Relaxed structures: P-43m Cu3NbSe4(100) on Pm-3m SrTiO3(100)

2 cells of Cu3NbSe4(100) on 4 of SrTiO3(100), with [011] along [010]; the film is strained by −1.8% and −1.8% in the plane and +1.1% along its normal. The learned potential PET-MAD placed the film on the substrate, for up to three pairs of terminations. DFT then relaxed up to 6 Å on each side of the interface, with the rest of the substrate held and the rest of the film rigid, and the same atoms of each slab alone.

The interface (24 Cu, 8 Nb, 60 O, 32 Se, 20 Sr and 20 Ti atoms), relaxed in r2SCAN+rVV10:
164
Lattice="7.804 0 0 0 7.804 0 0 0 56" pbc="T T F"
O 1.989 0.035 7.258
O 5.891 0.035 7.258
O 0.046 1.979 7.264
O 3.948 1.979 7.264
O 1.989 3.937 7.258
O 5.891 3.937 7.258
O 0.046 5.881 7.264
O 3.948 5.881 7.264
Ti 1.89 1.905 7.352
Ti 5.792 1.905 7.352
Ti 1.89 5.806 7.352
Ti 5.792 5.806 7.352
Sr 3.867 3.886 9.092
Sr 7.769 3.886 9.092
Sr 3.867 7.787 9.092
Sr 7.769 7.787 9.092
O 1.97 1.957 9.192
O 5.872 1.957 9.192
O 1.97 5.859 9.192
O 5.872 5.859 9.192
O 1.979 0.001 11.143
O 5.881 0.001 11.143
O 0.022 1.952 11.143
O 3.924 1.952 11.143
O 1.979 3.902 11.143
O 5.881 3.902 11.143
O 0.022 5.854 11.143
O 3.924 5.854 11.143
Ti 1.908 1.948 11.16
Ti 5.81 1.948 11.16
Ti 1.908 5.85 11.16
Ti 5.81 5.85 11.16
Sr 0 0 13.082
Sr 3.902 0 13.082
O 1.951 1.951 13.082
O 5.853 1.951 13.082
Sr 0 3.902 13.082
Sr 3.902 3.902 13.082
O 1.951 5.853 13.082
O 5.853 5.853 13.082
O 1.951 0 15.033
O 5.853 0 15.033
O 0 1.951 15.033
Ti 1.951 1.951 15.033
O 3.902 1.951 15.033
Ti 5.853 1.951 15.033
O 1.951 3.902 15.033
O 5.853 3.902 15.033
O 0 5.853 15.033
Ti 1.951 5.853 15.033
O 3.902 5.853 15.033
Ti 5.853 5.853 15.033
Sr 0 0 16.984
Sr 3.902 0 16.984
O 1.951 1.951 16.984
O 5.853 1.951 16.984
Sr 0 3.902 16.984
Sr 3.902 3.902 16.984
O 1.951 5.853 16.984
O 5.853 5.853 16.984
O 1.951 0 18.935
O 5.853 0 18.935
O 0 1.951 18.935
Ti 1.951 1.951 18.935
O 3.902 1.951 18.935
Ti 5.853 1.951 18.935
O 1.951 3.902 18.935
O 5.853 3.902 18.935
O 0 5.853 18.935
Ti 1.951 5.853 18.935
O 3.902 5.853 18.935
Ti 5.853 5.853 18.935
Sr 3.922 0.022 20.845
Sr 7.787 0.025 20.845
Sr 3.919 3.887 20.847
Sr 7.785 3.889 20.847
O 1.948 1.939 20.873
O 5.855 1.957 20.865
O 5.851 5.843 20.873
O 1.952 5.858 20.907
O 5.902 0 22.807
O 3.901 1.907 22.817
O 0 2.008 22.826
O 5.801 3.904 22.84
Ti 1.95 5.865 22.803
Ti 1.952 1.967 22.902
Ti 5.852 1.972 22.877
O 2.003 3.915 22.855
O 0.013 5.805 22.86
O 3.888 5.91 22.865
Ti 5.853 5.866 22.899
O 1.898 7.785 22.883
Sr 3.948 0.058 24.613
Sr 7.755 0.06 24.614
Sr 3.917 3.905 24.645
Sr 7.788 3.903 24.643
O 1.954 1.943 24.766
O 5.85 1.912 24.753
O 5.855 5.864 24.771
O 1.949 5.773 24.883
Cu 1.948 6.227 26.654
Se 0.062 2.799 27.825
Se 3.832 2.799 27.825
Se 3.936 6.657 27.864
Se 7.763 6.656 27.863
Nb 5.849 2.8 29.178
Cu 0.023 0.872 29.256
Cu 3.869 0.873 29.258
Cu 0.033 4.694 29.305
Cu 3.861 4.695 29.305
Nb 1.947 6.705 29.313
Se 5.849 0.814 30.64
Se 1.946 0.907 30.718
Se 5.849 4.758 30.676
Se 1.947 4.723 30.756
Cu 5.849 2.779 32.059
Cu 1.947 6.73 32.111
Se 0.025 2.801 33.481
Se 3.87 2.79 33.483
Se 3.927 6.703 33.481
Se 7.772 6.692 33.483
Cu 3.895 0.844 34.928
Cu 7.803 0.844 34.915
Nb 5.85 2.792 34.921
Cu 3.901 4.746 34.915
Cu 7.797 4.746 34.928
Nb 1.948 6.694 34.921
Se 5.853 0.81 36.356
Se 1.938 0.873 36.359
Se 1.951 4.712 36.356
Se 5.84 4.775 36.359
Cu 5.847 2.792 37.76
Cu 1.945 6.694 37.76
Se 0.025 2.801 39.163
Se 3.87 2.79 39.165
Se 3.927 6.703 39.163
Se 7.772 6.692 39.165
Cu 3.895 0.844 40.611
Cu 7.803 0.844 40.597
Nb 5.85 2.792 40.603
Cu 3.901 4.746 40.597
Cu 7.797 4.746 40.611
Nb 1.948 6.694 40.603
Se 5.853 0.81 42.038
Se 1.938 0.873 42.041
Se 1.951 4.712 42.038
Se 5.84 4.775 42.041
Cu 5.847 2.792 43.443
Cu 1.945 6.694 43.443
Se 0.034 2.791 44.8
Se 3.861 2.788 44.804
Se 3.919 6.691 44.863
Se 7.78 6.692 44.869
Nb 5.852 2.789 46.208
Cu 0.042 0.869 46.26
Cu 3.863 0.862 46.264
Cu 0.039 4.714 46.265
Cu 3.859 4.714 46.258
Nb 1.95 6.692 46.341
Se 5.854 0.77 47.679
Se 1.948 0.88 47.711
Se 1.949 4.699 47.712
Se 5.846 4.812 47.675
Cu 5.831 2.792 48.807

The strained slab of P-43m Cu3NbSe4(100) alone (24 Cu, 8 Nb and 32 Se atoms), relaxed in r2SCAN+rVV10:
64
Lattice="7.804 0 0 0 7.804 0 0 0 35.84" pbc="T T F"
Cu 1.943 6.702 6.885
Se 0.044 2.8 7.968
Se 3.848 2.8 7.965
Se 3.96 6.702 8.004
Se 7.732 6.702 8.008
Nb 5.847 2.8 9.328
Cu 0.034 0.894 9.422
Cu 3.856 0.894 9.42
Cu 0.034 4.706 9.424
Cu 3.857 4.707 9.42
Nb 1.945 6.702 9.486
Se 5.847 0.821 10.806
Se 5.846 4.779 10.807
Se 1.945 0.895 10.889
Se 1.946 4.706 10.89
Cu 5.847 2.8 12.207
Cu 1.946 6.703 12.259
Se 0.023 2.807 13.631
Se 3.868 2.795 13.632
Se 3.925 6.709 13.631
Se 7.77 6.697 13.632
Cu 3.893 0.849 15.078
Cu 7.801 0.849 15.064
Nb 5.848 2.797 15.07
Cu 3.899 4.751 15.064
Cu 7.795 4.751 15.078
Nb 1.946 6.699 15.07
Se 5.851 0.815 16.506
Se 1.937 0.878 16.508
Se 1.949 4.717 16.506
Se 5.839 4.78 16.508
Cu 5.845 2.798 17.91
Cu 1.943 6.7 17.91
Se 0.023 2.807 19.313
Se 3.868 2.795 19.314
Se 3.925 6.709 19.313
Se 7.77 6.697 19.314
Cu 7.801 0.849 20.746
Cu 3.899 4.751 20.746
Cu 3.893 0.849 20.76
Nb 5.848 2.797 20.752
Cu 7.795 4.751 20.76
Nb 1.946 6.699 20.752
Se 5.851 0.815 22.188
Se 1.937 0.878 22.191
Se 1.949 4.717 22.188
Se 5.839 4.78 22.191
Cu 5.845 2.798 23.592
Cu 1.943 6.7 23.592
Se 0.032 2.797 24.949
Se 3.859 2.793 24.953
Se 3.918 6.696 25.013
Se 7.778 6.697 25.018
Cu 0.04 0.874 26.409
Cu 3.861 0.868 26.413
Nb 5.85 2.795 26.357
Cu 0.037 4.72 26.414
Cu 3.858 4.72 26.408
Nb 1.948 6.697 26.491
Se 5.852 0.776 27.829
Se 5.845 4.817 27.824
Se 1.946 0.885 27.86
Se 1.947 4.704 27.861
Cu 5.829 2.798 28.957
